Relaxed point defects in LuHfCuS4 (P4122)

Each is one defect in a periodic cell, named by the atoms that it adds and removes. Nearby atoms may have rearranged, and its site needn't be the most stable one. Unless it was free, the lattice is the bulk crystal's, which may come from another functional.

One S vacancy (Cu12Hf12Lu12S47), relaxed in r2SCAN:
83
Lattice="7.4574 7.4574 0 -7.4574 0 -10.5192 7.4574 14.9147 21.0384" pbc="T T T"
Cu -4.018 2.096 -7.857
S -1.951 3.694 -5.371
Hf -3.751 5.554 -5.252
S 1.928 7.325 -5.272
S -5.511 3.747 -5.168
Lu 0 5.561 -5.231
S -1.95 7.352 -5.217
Cu -1.858 1.859 -3.927
S -3.728 5.508 -2.704
S 0.077 9.39 -2.657
Hf 1.871 11.182 -2.654
Hf 1.858 3.731 -2.614
S 0.077 5.505 -2.568
Lu 1.894 7.456 -2.64
S 3.723 9.395 -2.546
Cu -1.877 5.593 -1.298
S 1.939 11.183 -0.081
Lu -0.005 1.894 0.037
S 1.972 3.705 -0.042
S -1.939 7.543 -0.026
S 1.931 7.539 0.034
S 5.514 7.537 -0.024
Hf 3.718 9.334 0.001
Lu 0 9.358 0.003
S 5.505 11.18 0.08
Cu 1.856 5.604 1.319
Cu 1.852 13.045 1.325
S -0.093 5.521 2.595
Lu 5.546 7.475 2.641
S 3.713 9.397 2.556
Hf 5.594 11.16 2.631
Lu 5.552 14.908 2.636
S 3.737 5.449 2.699
S -0.096 9.4 2.67
S 7.337 9.39 2.654
S 3.722 12.969 2.717
Cu 1.85 9.32 3.953
S 1.939 7.368 5.22
S 5.501 11.188 5.187
S 1.927 11.195 5.343
Lu -0.017 13.025 5.272
Hf 3.726 13.036 5.258
Lu 7.464 13.001 5.259
S 1.929 14.831 5.255
S 5.519 14.821 5.299
Cu 5.594 9.31 6.57
Cu 5.612 16.774 6.556
S 3.717 12.969 7.82
Lu 1.898 7.45 7.888
Hf 1.876 11.179 7.89
S 0.077 12.972 7.94
S 7.537 12.978 7.929
Lu 1.881 14.897 7.913
S 7.542 16.844 7.861
S 3.723 9.399 7.971
S 3.73 16.847 7.951
Cu 5.592 13.044 9.209
S 1.938 11.176 10.445
Hf 3.761 16.796 10.436
Hf 3.731 9.328 10.522
S 5.519 14.994 10.505
Lu 7.467 16.793 10.524
S 5.508 11.182 10.608
S 1.977 15.025 10.606
S 9.401 14.99 10.553
S 5.529 18.628 10.604
Cu 1.88 13.043 11.825
S 7.348 13.004 13.123
S 11.179 16.861 13.076
Hf 5.662 18.688 13.141
S 7.394 20.449 13.119
Hf 5.574 11.181 13.162
S 3.726 12.983 13.236
Lu 5.543 14.92 13.155
S 7.365 16.833 13.186
Cu 9.318 16.765 14.48
S 12.965 18.65 15.706
S 5.5 14.842 15.808
Hf 11.148 20.51 15.797
S 9.392 18.623 15.882
S 11.178 20.413 18.348
S 7.539 16.844 18.402
Cu 13.043 20.509 19.736
